Relaxed point defects in TiRu (Pm-3m)

Each is one defect in a periodic cell, named by the atoms that it adds and removes. Nearby atoms may have rearranged, and its site needn't be the most stable one. Unless it was free, the lattice is the bulk crystal's, which may come from another functional.

Zr in place of one Ti atom (Ru32Ti31Zr), relaxed in r2SCAN:
64
Lattice="6.1326 -6.1326 -6.1326 6.1326 6.1326 -6.1326 6.1326 6.1326 6.1326" pbc="T T T"
Ti 9.195 0 -9.195
Ru 7.666 -1.528 -7.666
Ru 7.666 1.528 -7.666
Ru 10.732 1.534 -7.661
Ti 6.133 -3.032 -6.133
Ti 6.133 0 -6.133
Ti 9.199 0 -6.133
Ti 6.133 3.032 -6.133
Ti 9.203 3.062 -6.133
Ti 12.265 3.066 -6.133
Ru 4.573 -4.573 -4.573
Ru 4.599 -1.528 -4.599
Ru 7.666 -1.528 -4.599
Ru 4.599 1.528 -4.599
Ru 7.666 1.528 -4.599
Ru 10.732 1.534 -4.605
Ru 4.573 4.573 -4.573
Ru 7.692 4.573 -4.573
Ru 10.737 4.599 -4.599
Ru 13.793 4.599 -4.599
Ti 3.066 -3.066 -3.066
Ti 6.133 -3.062 -3.062
Ti 3.07 0 -3.07
Ti 6.133 0 -3.066
Ti 9.195 0 -3.07
Ti 3.066 3.066 -3.066
Ti 6.133 3.062 -3.062
Ti 9.199 3.066 -3.066
Ti 12.265 3.07 -3.07
Ti 9.203 6.133 -3.062
Ti 12.265 6.133 -3.066
Ti 6.133 6.133 -3.032
Ru 1.559 -1.559 -1.559
Ru 1.559 1.559 -1.559
Ru 10.706 1.559 -1.559
Ru 4.605 -1.534 -1.534
Ru 7.661 -1.534 -1.534
Ru 4.605 1.534 -1.534
Ru 7.661 1.534 -1.534
Ru 4.599 4.599 -1.528
Ru 7.666 4.599 -1.528
Ru 10.732 4.605 -1.534
Ru 7.666 7.666 -1.528
Ru 10.732 7.661 -1.534
Zr 0 0 0
Ti 3.101 0 0
Ti 6.133 0 0
Ti 9.164 0 0
Ti 3.07 3.07 0
Ti 6.133 3.066 0
Ti 9.195 3.07 0
Ti 6.133 6.133 0
Ti 9.199 6.133 0
Ti 9.195 9.195 0
Ru 4.605 1.534 1.534
Ru 7.661 1.534 1.534
Ru 4.599 4.599 1.528
Ru 7.666 4.599 1.528
Ru 7.666 7.666 1.528
Ru 1.559 1.559 1.559
Ti 6.133 6.133 3.032
Ti 3.066 3.066 3.066
Ti 6.133 3.062 3.062
Ru 4.573 4.573 4.573

Zr in place of one Ru atom (Ru31Ti32Zr, net moment 1.3 μB), relaxed in r2SCAN:
64
Lattice="6.1326 -6.1326 -6.1326 6.1326 6.1326 -6.1326 6.1326 6.1326 6.1326" pbc="T T T"
Ru 7.67 1.535 -7.664
Ru 10.723 1.535 -7.651
Ti 6.14 0.011 -6.128
Ti 9.2 0.011 -6.128
Ti 6.14 3.06 -6.128
Ti 9.2 3.06 -6.128
Ti 12.272 3.066 -6.123
Ru 7.67 -1.506 -4.598
Ru 4.603 1.535 -4.598
Ru 7.67 1.535 -4.598
Ru 10.736 1.535 -4.598
Ru 7.67 4.577 -4.598
Ru 10.749 4.589 -4.598
Ru 13.802 4.602 -4.598
Ti 6.14 0.011 -3.068
Ti 9.2 0.011 -3.068
Ti 6.14 3.06 -3.068
Ti 9.2 3.06 -3.068
Ti 12.272 3.066 -3.073
Ti 12.278 6.138 -3.068
Ti 15.327 6.138 -3.068
Ti 6.098 -3.026 -3.027
Ti 6.098 6.096 -3.026
Ti 9.241 6.096 -3.027
Ru 4.604 -1.531 -1.532
Ru 7.67 -1.518 -1.519
Ru 4.616 1.535 -1.545
Ru 7.67 1.535 -1.532
Ru 10.723 1.535 -1.545
Ru 4.603 4.602 -1.531
Ru 7.67 4.589 -1.519
Ru 10.736 4.602 -1.532
Ru 13.802 4.615 -1.545
Ru 7.67 7.668 -1.507
Ru 10.749 7.668 -1.519
Ti 3.109 -0.036 -0.037
Ti 6.145 0.005 0.004
Ti 9.194 0.005 0.005
Ti 3.108 3.107 -0.037
Ti 6.145 3.066 0.004
Ti 9.194 3.066 0.004
Ti 12.23 3.107 -0.037
Ti 6.14 6.138 0.01
Ti 9.2 6.138 0.01
Ti 9.2 9.198 0.01
Zr 1.536 1.535 1.534
Ru 4.629 1.535 1.535
Ru 7.67 1.535 1.535
Ru 10.711 1.535 1.535
Ru 4.616 4.615 1.535
Ru 7.67 4.602 1.535
Ru 10.723 4.615 1.535
Ru 7.67 7.668 1.535
Ru 10.723 10.721 1.535
Ti 3.108 3.107 3.106
Ti 6.145 3.065 3.065
Ti 9.194 3.066 3.065
Ti 6.14 6.138 3.059
Ti 9.2 6.138 3.059
Ti 9.2 9.198 3.059
Ru 4.603 4.602 4.601
Ru 7.67 4.589 4.588
Ru 7.67 7.668 4.576
Ti 6.098 6.096 6.095
